Relaxed crystal structures

Y2MgN (Cmcm), relaxed in r2SCAN:
{"group": "Cmcm", "cell": {"a": 3.464, "b": 19.834, "c": 4.967}, "sites": [["Y", "4c", 0, 0.1195, 0.25], ["Y", "4c", 0, 0.2878, 0.25], ["Mg", "4c", 0, 0.4605, 0.25], ["N", "4c", 0, 0.7035, 0.25]]}

Y2MgN (Cmcm), no spin, relaxed in r2SCAN:
{"group": "Cmcm", "cell": {"a": 3.456, "b": 19.678, "c": 4.986}, "sites": [["Y", "4c", 0, 0.1186, 0.25], ["Y", "4c", 0, 0.2883, 0.25], ["Mg", "4c", 0, 0.4598, 0.25], ["N", "4c", 0, 0.7039, 0.25]]}

Sc2MgN (Cmcm), relaxed in r2SCAN:
{"group": "Cmcm", "cell": {"a": 3.203, "b": 18.841, "c": 4.597}, "sites": [["Sc", "4c", 0, 0.1248, 0.25], ["Sc", "4c", 0, 0.2862, 0.25], ["Mg", "4c", 0, 0.4569, 0.25], ["N", "4c", 0, 0.705, 0.25]]}

Sc2MgN (Pmmn), relaxed in r2SCAN:
{"group": "Pmmn", "origin": 2, "cell": {"a": 3.207, "b": 4.489, "c": 9.679}, "sites": [["Sc", "2a", 0.25, 0.25, 0.0715], ["Sc", "2a", 0.25, 0.25, 0.7578], ["Mg", "2a", 0.25, 0.25, 0.4189], ["N", "2b", 0.25, 0.75, 0.0899]]}

Sc2CdN (Pmmn), relaxed in r2SCAN:
{"group": "Pmmn", "origin": 2, "cell": {"a": 3.192, "b": 4.463, "c": 9.36}, "sites": [["Sc", "2a", 0.25, 0.25, 0.0732], ["Sc", "2a", 0.25, 0.25, 0.747], ["Cd", "2a", 0.25, 0.25, 0.4151], ["N", "2b", 0.25, 0.75, 0.0931]]}
